Relaxed structures from a DFT study of interstitial H in amorphous In-Ga-Zn oxide (In:Ga:Zn = 3:1:2)

They can include metastable forms and reference structures, such as a clean host or a free molecule. Learned potentials proposed many of the starting structures, and made any amorphous part.

A periodic cell (Ga12HIn36O96Zn24, charge +1), relaxed in r2SCAN:
169
Lattice="13.0138 0 0 0 13.0138 0 0 0 13.0138" pbc="T T T"
O 12.071 2.79 0.054
In 8.588 4.306 0.258
O 10.707 0.136 0.366
O 3.32 3.384 0.35
In 5.344 4.297 0.38
O 5.025 9.409 0.37
O 7.565 12.969 0.452
O 1.921 8.099 0.717
Zn 10.35 9.032 0.731
O 4.752 12.62 0.711
In 1.32 10.057 1.013
O 6.962 3.066 1.149
Ga 9.204 12.635 1.236
Zn 11.806 11.752 1.276
O 12.418 5.053 1.416
In 1.085 6.337 1.433
O 9.708 10.799 1.393
Zn 10.766 6.063 1.517
Zn 3.038 12.991 1.535
O 7.449 8.277 1.718
Ga 12.318 3.219 1.83
O 4.65 7.082 1.799
Zn 6.216 12.657 1.928
O 9.085 5.175 2.19
O 12.527 10.086 2.193
O 10.388 7.775 2.311
In 5.526 8.919 2.289
O 2.561 11.2 2.256
In 2.775 3.286 2.366
Zn 8.306 10.027 2.385
O 0.846 2.589 2.492
O 4.874 4.256 2.566
O 2.47 5.32 2.635
O 6.536 10.866 2.678
O 12.536 12.842 2.78
O 10.909 2.726 2.885
O 9.216 0.177 3.007
O 3.145 1.276 3.052
In 8.397 7.142 3.209
In 6.334 2.971 3.268
Ga 4.681 6.011 3.282
O 0.41 6.99 3.291
O 6.168 0.83 3.478
Zn 1.077 0.939 3.496
In 12.104 8.504 3.478
In 11.071 0.851 3.833
In 9.714 4.088 3.951
O 6.382 6.52 4.005
O 4.568 9.312 4.084
Zn 12.84 11.366 4.1
O 8.283 9.173 4.156
In 2.84 10.679 4.262
O 8.021 2.95 4.393
O 0.78 9.675 4.539
In 1.677 5.976 4.568
In 8.041 0.73 4.675
O 1.554 12.337 4.738
In 4.346 0.817 4.773
O 8.978 5.948 4.834
O 3.733 6.433 4.828
In 6.349 10.564 4.753
O 11.458 4.669 5.091
O 11.116 11.718 5.116
O 12.944 1.428 5.195
O 5 2.81 5.164
O 11.056 8.348 5.244
O 1.557 4.075 5.307
O 4.545 11.796 5.293
In 9.74 10.117 5.359
O 8.017 11.618 5.498
O 9.895 1.435 5.623
Zn 7.163 5.956 5.673
In 4.449 8.085 5.894
Zn 3.237 3.414 5.963
In 12.748 3.334 6.093
In 10.599 6.378 6.06
O 2.846 1.463 6.216
Ga 1.043 9.071 6.239
O 2.891 9.601 6.244
Ga 1.298 0.348 6.281
O 1.182 7.217 6.284
O 6.929 0.848 6.446
O 6.14 9.342 6.442
In 10.981 0.091 6.834
O 6.546 4.632 6.935
In 6.179 2.628 7.033
Zn 9.673 2.753 7.24
O 9.365 9.36 7.245
O 7.729 6.921 7.329
O 9.823 4.718 7.385
Ga 7.621 8.712 7.446
In 3.981 11.134 7.368
O 12.895 12.869 7.429
In 7.506 12.121 7.515
O 13.004 9.596 7.629
O 11.531 2.205 7.692
O 3.552 4.29 7.657
O 2.368 12.385 7.665
O 0.089 4.686 7.835
Ga 0.427 6.527 7.793
O 11.634 6.957 7.83
O 4.565 7.333 7.836
Zn 5.008 5.497 7.881
O 9.463 12.33 8.004
Zn 11.108 8.9 8.129
Zn 3.04 1.242 8.335
O 5.643 11.934 8.346
In 7.98 5.142 8.54
O 4.949 1.97 8.595
O 1.293 2.203 8.552
O 8.134 2.841 8.559
In 0.564 11.363 8.622
In 1.937 4.167 8.891
In 11.153 4.998 9.028
O 7.234 9.667 8.993
O 3.596 9.856 9.044
Zn 3.191 7.734 9.074
O 1.704 6.445 9.18
Ga 12.587 1.982 9.254
O 6.024 4.963 9.595
Zn 5.444 0.314 9.7
O 11.837 11.246 9.803
Zn 10.113 12.113 9.846
Zn 5.004 3.342 10
O 9.358 5.718 9.975
O 10.499 8.741 9.996
O 10.037 1.04 10.112
Ga 8.448 1.932 10.144
In 5.433 9.481 10.083
O 1.816 11.648 10.233
O 11.885 3.432 10.264
O 3.603 0.661 10.415
H 3.086 12.834 10.438
O 7.086 0.759 10.627
O 3.003 3.447 10.62
O 12.152 6.129 10.582
O 0.907 8.968 10.592
In 8.537 9.287 10.586
Ga 2.481 9.941 10.727
O 12.688 0.895 10.752
Zn 6.016 6.181 11.039
Zn 0.788 7.107 10.961
O 3.64 8.345 10.952
O 6.614 8.029 11.117
O 8.945 11.218 11.109
In 12.076 9.807 11.226
In 10.382 7.022 11.334
O 5.604 11.232 11.261
Zn 7.357 12.074 11.65
In 0.98 12.729 11.786
In 10.947 1.554 11.885
O 5.297 2.586 11.86
O 8.749 2.642 11.922
Ga 3.458 1.98 11.967
Zn 2.74 4.759 12.013
In 12.276 4.594 12.083
O 4.366 5.814 12.177
O 1.142 5.7 12.343
O 9.032 8.28 12.384
O 2.757 10.688 12.441
Zn 6.974 1.713 12.617
O 11.758 8.31 12.611
O 10.334 5.377 12.706
O 7.007 5.586 12.743
Ga 4.541 11.081 12.789
O 12.978 11.192 12.757
O 2.295 0.841 12.895
Zn 7.335 7.558 12.959
In 3.824 7.72 12.952

A periodic cell (Ga12HIn36O96Zn24, charge +1), relaxed in HSE06:
169
Lattice="13.0138 0 0 0 13.0138 0 0 0 13.0138" pbc="T T T"
O 12.032 2.824 0.045
O 3.323 3.37 0.347
In 8.579 4.315 0.266
O 10.711 0.127 0.386
In 5.335 4.285 0.384
O 5.006 9.403 0.393
O 7.57 12.966 0.463
O 1.915 8.093 0.712
Zn 10.336 9.032 0.729
O 4.754 12.593 0.729
In 1.326 10.051 1.014
O 6.943 3.071 1.154
Ga 9.205 12.627 1.244
Zn 11.821 11.743 1.289
O 12.408 5.071 1.409
In 1.077 6.337 1.426
O 9.694 10.798 1.401
Zn 10.752 6.072 1.504
Zn 3.034 12.982 1.516
O 7.44 8.271 1.736
Ga 12.311 3.242 1.817
O 4.639 7.099 1.82
Zn 6.221 12.644 1.939
O 9.085 5.177 2.185
O 12.539 10.071 2.196
In 2.753 3.284 2.341
O 10.389 7.782 2.313
In 5.522 8.924 2.301
O 2.545 11.195 2.263
Zn 8.297 10.024 2.403
O 0.832 2.583 2.456
O 4.868 4.257 2.569
O 2.435 5.299 2.614
O 6.53 10.857 2.704
O 12.512 12.841 2.808
O 10.911 2.744 2.877
O 9.215 0.189 3.007
O 3.126 1.285 3.032
In 8.406 7.151 3.22
In 6.317 2.957 3.256
Ga 4.723 6.014 3.284
O 0.424 7.002 3.285
O 6.158 0.829 3.491
Zn 1.053 0.952 3.5
In 12.111 8.501 3.478
In 11.059 0.879 3.814
In 9.705 4.089 3.933
O 6.412 6.496 4.004
O 4.559 9.329 4.086
Zn 12.828 11.369 4.126
O 8.301 9.169 4.164
O 8.02 2.949 4.343
In 2.83 10.684 4.265
In 1.697 5.986 4.544
O 0.781 9.682 4.554
In 8.05 0.75 4.666
In 4.303 0.815 4.743
O 1.559 12.34 4.733
O 8.998 5.947 4.825
O 3.741 6.454 4.799
In 6.328 10.578 4.77
O 11.445 4.645 5.086
O 11.098 11.679 5.133
O 12.952 1.44 5.201
O 4.985 2.784 5.157
O 11.057 8.324 5.232
O 1.546 4.1 5.302
O 4.536 11.813 5.299
In 9.735 10.096 5.37
O 7.99 11.63 5.494
O 9.921 1.43 5.6
Zn 7.189 5.934 5.677
In 4.429 8.1 5.887
Zn 3.211 3.407 5.967
In 10.622 6.355 6.04
In 12.748 3.337 6.082
O 2.837 1.458 6.209
Ga 1.049 9.074 6.246
Ga 1.302 0.338 6.277
O 1.195 7.221 6.272
O 2.894 9.618 6.253
O 6.138 9.32 6.422
O 7.053 0.93 6.481
In 10.993 0.086 6.808
O 6.556 4.608 6.938
In 6.134 2.63 7.009
O 9.347 9.338 7.24
Zn 9.688 2.75 7.284
O 7.697 6.902 7.339
O 9.838 4.726 7.388
Ga 7.602 8.693 7.445
In 3.99 11.142 7.386
O 12.898 12.823 7.388
In 7.539 12.175 7.491
O 0 9.593 7.638
O 11.543 2.179 7.694
O 3.557 4.279 7.657
O 2.377 12.382 7.668
O 0.103 4.674 7.822
Ga 0.447 6.507 7.768
O 11.655 6.941 7.803
O 4.526 7.316 7.8
Zn 5.019 5.495 7.875
O 9.489 12.336 7.995
Zn 11.1 8.868 8.121
Zn 3.029 1.232 8.344
O 5.68 11.963 8.302
In 7.987 5.136 8.544
O 4.951 1.974 8.585
O 1.293 2.206 8.57
O 8.18 2.876 8.62
In 0.558 11.361 8.621
In 1.946 4.16 8.881
In 11.153 5.032 9.023
O 7.21 9.593 9.013
Zn 3.198 7.729 9.077
O 3.631 9.864 9.063
O 1.704 6.43 9.168
Ga 12.585 2.014 9.268
O 6.025 4.974 9.593
Zn 5.468 0.326 9.678
O 11.869 11.276 9.846
Zn 10.12 12.112 9.845
Zn 5.009 3.347 9.997
O 9.366 5.758 9.952
O 10.501 8.757 9.992
In 5.435 9.457 10.125
O 10.035 1.036 10.164
Ga 8.462 1.949 10.185
O 11.891 3.472 10.242
O 1.814 11.639 10.226
O 3.619 0.655 10.399
H 3.105 12.835 10.439
O 7.09 0.776 10.641
O 3.001 3.454 10.615
O 12.137 6.148 10.583
O 0.915 8.963 10.595
In 8.539 9.285 10.578
Ga 2.486 9.937 10.726
O 12.702 0.936 10.774
Zn 0.792 7.094 10.946
O 3.636 8.331 10.957
Zn 6.008 6.167 11.06
O 8.922 11.212 11.078
O 6.591 8.015 11.153
In 12.096 9.806 11.221
In 10.377 7.04 11.329
O 5.612 11.207 11.277
Zn 7.356 12.083 11.652
In 0.974 12.721 11.764
In 10.96 1.53 11.915
Ga 3.456 1.982 11.948
O 5.289 2.592 11.859
O 8.746 2.654 11.956
Zn 2.736 4.752 12.024
In 12.25 4.611 12.069
O 4.356 5.813 12.213
O 1.125 5.684 12.339
O 9.023 8.284 12.368
O 2.764 10.673 12.436
Zn 6.976 1.719 12.627
O 11.738 8.333 12.595
O 10.316 5.393 12.693
O 6.996 5.574 12.76
Ga 4.54 11.07 12.792
O 13 11.197 12.766
O 2.305 0.823 12.857
Zn 7.336 7.557 12.971
In 3.82 7.721 12.965

A periodic cell (Ga12HIn36O96Zn24, charge -1), relaxed in r2SCAN:
169
Lattice="13.0138 0 0 0 13.0138 0 0 0 13.0138" pbc="T T T"
O 12.265 2.808 0.039
O 2.149 0.756 0.126
In 8.555 4.422 0.276
O 10.775 0.077 0.421
O 3.327 3.213 0.388
In 5.327 4.293 0.45
O 4.747 9.645 0.503
O 7.589 12.966 0.506
O 4.666 12.885 0.594
O 1.977 8.156 0.661
Zn 10.082 9.015 0.67
In 1.384 10.076 0.992
Zn 12.058 11.865 1.249
O 6.94 3.135 1.278
In 1.103 6.405 1.328
Ga 9.23 12.588 1.264
O 12.416 5.114 1.384
O 9.601 10.755 1.418
Zn 10.767 6.121 1.509
O 7.372 8.345 1.678
Zn 2.877 12.922 1.693
Ga 12.383 3.295 1.818
O 4.63 7.163 1.785
Zn 6.171 12.706 1.901
O 9.069 5.246 2.164
O 12.582 10.162 2.191
O 10.29 7.829 2.29
In 5.432 9.016 2.299
O 2.642 11.118 2.307
In 2.739 3.294 2.373
Zn 8.184 10.085 2.43
O 4.798 4.279 2.636
O 2.421 5.353 2.573
O 0.807 2.689 2.711
O 10.834 2.808 2.664
O 6.429 10.939 2.753
O 12.672 12.915 2.807
O 9.216 0.165 3.018
O 3.204 1.286 3.015
O 0.354 7.078 3.164
In 8.313 7.166 3.172
In 6.264 2.969 3.327
Ga 4.616 6.071 3.254
In 12.021 8.563 3.448
O 6.177 0.812 3.508
In 11.075 0.966 3.619
Zn 1.165 1.077 3.837
In 9.68 4.053 3.909
O 6.312 6.532 4.043
Zn 12.883 11.389 4.09
O 8.19 9.209 4.191
O 4.58 9.306 4.181
In 2.856 10.641 4.35
O 7.97 2.978 4.394
In 1.575 6.035 4.465
O 0.812 9.646 4.517
In 8.071 0.767 4.749
O 8.904 5.892 4.726
In 4.348 0.769 4.763
O 3.631 6.495 4.774
In 6.376 10.553 4.871
O 1.566 12.241 4.904
O 11.397 4.731 5.018
O 12.65 1.456 5.137
O 11.173 11.627 5.102
O 4.988 2.744 5.224
O 10.931 8.327 5.212
O 1.471 4.195 5.337
O 9.943 1.561 5.436
In 9.714 10.13 5.383
O 4.568 11.765 5.367
O 2.515 1.561 5.616
Zn 7.154 5.806 5.625
O 8.039 11.637 5.606
Zn 3.153 3.398 5.832
In 4.449 8.039 5.921
In 12.648 3.383 6.025
In 10.372 6.309 6.112
O 1.083 7.231 6.198
Ga 1.008 9.074 6.226
O 2.868 9.601 6.387
Ga 1.638 0.224 6.518
In 11.333 0.267 6.504
O 6.904 0.842 6.529
O 6.186 9.236 6.543
O 6.606 4.552 6.969
In 6.024 2.567 7.166
O 8.115 6.804 7.156
O 9.297 9.496 7.339
Zn 9.659 2.408 7.424
O 9.877 4.489 7.403
O 0.106 12.753 7.437
O 3.693 4.113 7.516
Ga 7.676 8.547 7.488
O 12.808 9.551 7.5
In 4.053 11.09 7.512
O 9.643 0.129 7.734
O 11.676 2.177 7.705
Ga 0.355 6.494 7.691
In 7.689 12.231 7.669
O 2.966 12.792 7.702
O 0.078 4.647 7.786
O 11.553 6.875 7.779
O 4.609 7.189 7.8
Zn 5.053 5.367 7.931
Zn 11.028 8.77 8.054
O 1.451 2.188 8.5
In 8.052 5.014 8.535
O 5.78 11.64 8.544
O 8.132 2.781 8.701
In 2.023 4.225 8.717
In 0.148 11.162 8.727
O 5.029 1.837 8.847
Zn 3.083 1.251 9.027
In 11.204 4.895 9.025
O 1.694 6.433 8.981
Zn 3.326 7.59 9.104
Ga 12.774 1.984 9.229
O 3.75 9.677 9.176
O 7.317 8.757 9.291
Zn 10.111 12.46 9.494
O 6.066 4.917 9.635
O 8.371 11.524 9.564
Zn 5.432 0.112 9.942
O 9.417 5.639 9.947
O 1.784 11.452 9.851
O 10.606 8.757 9.967
O 11.535 11.308 9.967
In 5.643 9.651 10.051
Zn 5.016 3.274 10.198
Ga 8.438 2.005 10.345
O 12.041 3.384 10.276
O 10.046 1.122 10.408
O 3.091 3.687 10.388
O 0.649 9.045 10.375
In 8.825 9.679 10.429
O 12.175 6.159 10.545
O 12.959 0.775 10.643
Ga 2.363 9.803 10.587
O 3.585 0.564 10.838
O 7.11 0.77 10.79
Zn 0.94 7.107 10.834
O 2.912 7.975 10.966
Zn 5.849 6.114 11.071
In 10.339 7.039 11.255
O 5.715 11.323 11.314
In 12.056 9.863 11.377
O 5.742 8.012 11.513
In 1.522 12.647 11.533
Zn 7.601 12.074 11.558
In 11.374 1.374 11.921
O 5.36 2.56 12.036
O 8.582 2.801 12.016
Zn 2.697 4.552 12.01
H 8.72 10.924 11.97
In 12.287 4.644 12.06
O 8.85 8.327 12.132
O 2.751 10.794 12.198
O 1.165 5.656 12.314
O 4.269 5.695 12.3
Ga 3.771 1.531 12.47
O 10.341 5.443 12.685
O 11.576 8.342 12.662
O 0.128 11.258 12.683
Ga 4.495 11.252 12.707
Zn 7.044 1.736 12.767
O 6.957 5.659 12.751
In 3.917 7.756 12.819
Zn 7.196 7.664 12.866

A periodic cell (Ga12HIn36O96Zn24, charge -1), relaxed in HSE06:
169
Lattice="13.0138 0 0 0 13.0138 0 0 0 13.0138" pbc="T T T"
O 12.218 2.833 0.026
O 2.164 0.739 0.101
In 8.547 4.422 0.292
O 10.784 0.065 0.436
O 3.329 3.194 0.387
In 5.317 4.269 0.46
O 4.735 9.635 0.511
O 7.596 12.965 0.505
O 4.673 12.864 0.593
O 1.964 8.143 0.659
Zn 10.063 9.019 0.662
In 1.383 10.06 0.998
O 6.921 3.132 1.283
In 1.095 6.394 1.331
Zn 12.056 11.84 1.266
Ga 9.231 12.586 1.266
O 12.402 5.128 1.378
O 9.582 10.756 1.419
Zn 10.747 6.128 1.495
O 7.366 8.337 1.704
Zn 2.891 12.91 1.676
Ga 12.368 3.313 1.804
O 4.624 7.179 1.807
Zn 6.184 12.698 1.902
O 9.062 5.249 2.171
O 12.592 10.138 2.203
O 10.288 7.833 2.291
In 5.429 9.025 2.303
O 2.626 11.11 2.306
In 2.719 3.287 2.353
Zn 8.181 10.078 2.447
O 4.793 4.277 2.642
O 2.392 5.326 2.559
O 0.795 2.668 2.657
O 10.832 2.827 2.665
O 6.428 10.933 2.769
O 12.634 12.901 2.829
O 9.218 0.173 3.015
O 3.175 1.285 3.006
O 0.371 7.076 3.171
In 8.322 7.173 3.192
In 6.258 2.964 3.322
Ga 4.663 6.071 3.259
In 12.028 8.545 3.445
O 6.17 0.818 3.506
In 11.065 0.994 3.608
Zn 1.136 1.073 3.819
In 9.67 4.062 3.901
O 6.348 6.496 4.038
Zn 12.867 11.379 4.111
O 8.2 9.21 4.205
O 4.58 9.319 4.18
In 2.853 10.642 4.346
O 7.973 2.977 4.359
In 1.606 6.036 4.454
O 0.827 9.649 4.531
In 4.324 0.769 4.726
In 8.079 0.777 4.74
O 8.929 5.907 4.742
O 3.649 6.517 4.75
In 6.37 10.566 4.88
O 1.571 12.242 4.88
O 11.392 4.704 5.009
O 12.644 1.47 5.127
O 11.167 11.589 5.144
O 4.976 2.724 5.211
O 10.942 8.312 5.196
O 1.46 4.192 5.299
O 9.95 1.546 5.417
In 9.71 10.109 5.399
O 4.561 11.783 5.353
O 2.527 1.544 5.632
Zn 7.174 5.801 5.645
O 8.026 11.639 5.617
Zn 3.13 3.388 5.843
In 4.43 8.059 5.92
In 12.655 3.383 6.021
In 10.426 6.288 6.088
O 1.112 7.23 6.195
Ga 1.026 9.072 6.232
O 2.882 9.616 6.391
Ga 1.644 0.196 6.496
In 11.331 0.272 6.486
O 6.987 0.899 6.541
O 6.168 9.245 6.535
O 6.609 4.521 6.975
In 5.995 2.562 7.126
O 8.023 6.795 7.192
O 9.289 9.447 7.327
O 9.892 4.519 7.402
O 0.102 12.741 7.397
Zn 9.68 2.408 7.457
O 3.666 4.154 7.499
Ga 7.644 8.547 7.498
O 12.843 9.54 7.523
In 4.085 11.098 7.516
O 9.67 0.142 7.74
O 11.694 2.177 7.699
Ga 0.375 6.489 7.678
In 7.71 12.263 7.665
O 2.928 12.745 7.713
O 0.094 4.649 7.772
O 11.575 6.874 7.755
O 4.58 7.188 7.778
Zn 5.065 5.371 7.924
Zn 11.035 8.76 8.059
O 1.452 2.204 8.528
In 8.056 5.012 8.538
O 5.791 11.731 8.495
In 2.026 4.23 8.722
In 0.154 11.184 8.701
O 5.013 1.865 8.81
O 8.202 2.814 8.753
Zn 3.075 1.232 9.008
In 11.203 4.928 9.02
O 1.684 6.434 8.991
Zn 3.307 7.597 9.089
Ga 12.774 2.014 9.241
O 3.769 9.7 9.184
O 7.29 8.807 9.295
O 8.39 11.531 9.542
Zn 10.125 12.465 9.504
O 6.064 4.927 9.633
Zn 5.449 0.142 9.907
O 9.421 5.675 9.926
O 1.749 11.432 9.873
O 10.593 8.776 9.965
O 11.568 11.314 9.96
In 5.608 9.576 10.126
Zn 5.006 3.281 10.184
O 12.043 3.421 10.254
Ga 8.466 2.013 10.376
O 3.092 3.726 10.386
O 0.667 9.018 10.421
In 8.816 9.69 10.417
O 10.056 1.108 10.46
O 12.153 6.171 10.552
Ga 2.365 9.797 10.599
O 12.973 0.802 10.659
O 3.601 0.564 10.819
O 7.117 0.785 10.786
Zn 0.938 7.094 10.846
O 2.959 7.988 10.966
Zn 5.845 6.077 11.107
In 10.326 7.058 11.249
O 5.726 11.278 11.315
In 12.07 9.867 11.36
O 5.744 7.977 11.549
Zn 7.59 12.075 11.538
In 1.515 12.632 11.535
In 11.398 1.343 11.947
H 8.751 10.926 11.943
O 5.351 2.559 12.031
O 8.576 2.811 12.042
Zn 2.693 4.55 12.025
In 12.256 4.657 12.049
O 8.832 8.331 12.118
O 2.758 10.793 12.196
O 1.145 5.643 12.318
O 4.264 5.686 12.344
Ga 3.772 1.524 12.446
O 11.55 8.373 12.64
O 10.317 5.457 12.677
O 0.137 11.242 12.697
Ga 4.5 11.24 12.703
Zn 7.042 1.737 12.764
O 6.95 5.64 12.776
In 3.911 7.744 12.841
Zn 7.206 7.645 12.891

A periodic cell (Ga12In36O96Zn24), relaxed in r2SCAN:
168
Lattice="13.0138 0 0 0 13.0138 0 0 0 13.0138" pbc="T T T"
O 12.253 2.799 0.044
O 2.128 0.755 0.095
In 8.578 4.391 0.251
O 10.77 0.116 0.405
O 3.34 3.188 0.356
In 5.329 4.269 0.419
O 4.735 9.633 0.438
O 7.575 13.007 0.502
O 1.956 8.147 0.618
O 4.639 12.902 0.565
Zn 10.132 9.05 0.667
In 1.344 10.062 0.975
O 6.967 3.136 1.241
Zn 12.079 11.923 1.226
Ga 9.239 12.618 1.242
In 1.084 6.404 1.31
O 9.5 10.772 1.293
O 12.409 5.104 1.384
Zn 10.774 6.141 1.491
O 7.351 8.352 1.68
Zn 2.814 12.929 1.675
Ga 12.357 3.28 1.826
O 4.623 7.168 1.756
Zn 6.124 12.733 1.874
O 9.061 5.28 2.132
O 12.533 10.178 2.158
In 2.723 3.288 2.333
O 10.288 7.847 2.28
In 5.402 9.034 2.251
O 2.623 11.116 2.273
Zn 8.163 10.099 2.398
O 2.407 5.346 2.545
O 4.797 4.295 2.577
O 0.794 2.698 2.718
O 10.825 2.784 2.703
O 6.398 10.959 2.688
O 12.65 12.925 2.815
O 9.22 0.175 3.004
O 3.166 1.284 2.993
O 0.341 7.098 3.143
Ga 4.619 6.075 3.224
In 8.31 7.2 3.17
In 6.266 3.017 3.293
In 12.015 8.592 3.437
O 6.144 0.858 3.451
In 11.055 0.944 3.696
Zn 1.126 1.091 3.844
In 9.676 4.119 3.848
O 6.313 6.535 4.008
O 4.552 9.328 4.129
Zn 12.851 11.417 4.112
O 8.175 9.254 4.178
O 8 2.993 4.325
In 2.832 10.67 4.325
In 1.568 6.045 4.428
O 0.783 9.671 4.495
In 4.324 0.799 4.724
In 8.015 0.806 4.659
O 8.91 5.942 4.732
O 3.626 6.496 4.737
In 6.339 10.582 4.795
O 1.545 12.262 4.891
O 11.399 4.726 4.987
O 4.934 2.802 5.129
O 11.127 11.688 5.108
O 12.581 1.452 5.157
O 10.922 8.376 5.208
O 1.442 4.221 5.328
O 4.56 11.798 5.332
In 9.678 10.181 5.401
O 7.983 11.701 5.506
O 9.825 1.483 5.601
O 2.501 1.574 5.622
Zn 7.135 5.851 5.613
Zn 3.12 3.432 5.768
In 4.404 8.067 5.87
In 12.644 3.373 6.011
In 10.447 6.349 6.043
O 1.101 7.232 6.174
Ga 1.014 9.075 6.195
O 6.809 0.954 6.412
O 2.863 9.623 6.351
Ga 1.628 0.226 6.514
O 6.093 9.343 6.517
In 11.212 0.231 6.643
O 6.596 4.561 6.93
In 5.872 2.637 7.103
O 7.941 6.849 7.175
Zn 9.636 2.654 7.26
O 9.243 9.484 7.338
O 9.868 4.626 7.36
Ga 7.578 8.605 7.43
O 0.078 12.784 7.422
O 3.718 4.093 7.472
O 12.817 9.549 7.468
In 4.149 11.094 7.477
In 7.597 12.379 7.503
O 11.583 2.163 7.709
Ga 0.38 6.483 7.667
O 11.584 6.886 7.745
O 4.598 7.218 7.746
O 2.959 12.742 7.687
O 0.07 4.635 7.77
Zn 5.045 5.404 7.885
O 9.59 12.574 7.886
Zn 11.034 8.781 8.01
O 1.404 2.166 8.476
In 8.021 5.063 8.516
O 5.899 11.752 8.509
O 8.2 2.828 8.637
In 2.029 4.189 8.676
In 0.196 11.168 8.663
O 4.974 1.848 8.798
Zn 3.03 1.209 9.019
In 11.197 4.933 9.014
O 1.714 6.412 8.963
Zn 3.312 7.606 9.044
O 3.783 9.736 9.138
Ga 12.718 1.977 9.22
O 7.218 8.929 9.219
O 6.043 4.912 9.592
Zn 10.068 12.319 9.745
Zn 5.426 0.173 9.894
O 9.401 5.676 9.931
O 10.649 8.673 9.927
O 11.626 11.255 9.921
O 1.782 11.454 9.85
Zn 4.999 3.265 10.165
In 5.549 9.551 10.205
O 10.114 1.146 10.274
Ga 8.495 2.006 10.257
O 12.01 3.395 10.258
O 3.077 3.666 10.359
O 0.689 8.993 10.394
In 8.812 9.423 10.385
O 12.198 6.135 10.538
O 7.155 0.766 10.637
O 12.933 0.796 10.646
Ga 2.366 9.815 10.571
O 3.596 0.549 10.813
Zn 0.96 7.083 10.819
O 3.023 8.022 10.915
O 8.902 11.33 10.945
Zn 5.852 6.061 11.064
In 10.39 7.003 11.282
In 12.066 9.841 11.338
O 5.668 11.315 11.318
O 5.803 7.943 11.549
In 1.46 12.642 11.526
Zn 7.42 12.159 11.721
In 11.321 1.416 11.891
O 5.375 2.535 11.996
O 8.65 2.758 11.972
Zn 2.696 4.524 11.985
In 12.313 4.617 12.05
O 8.863 8.284 12.159
O 2.705 10.796 12.197
O 1.182 5.652 12.296
O 4.266 5.672 12.275
Ga 3.77 1.503 12.446
Zn 7.071 1.779 12.71
O 10.361 5.407 12.68
O 6.971 5.611 12.722
O 11.593 8.333 12.652
O 0.1 11.256 12.672
Ga 4.428 11.264 12.708
In 3.902 7.721 12.812
Zn 7.225 7.588 12.916
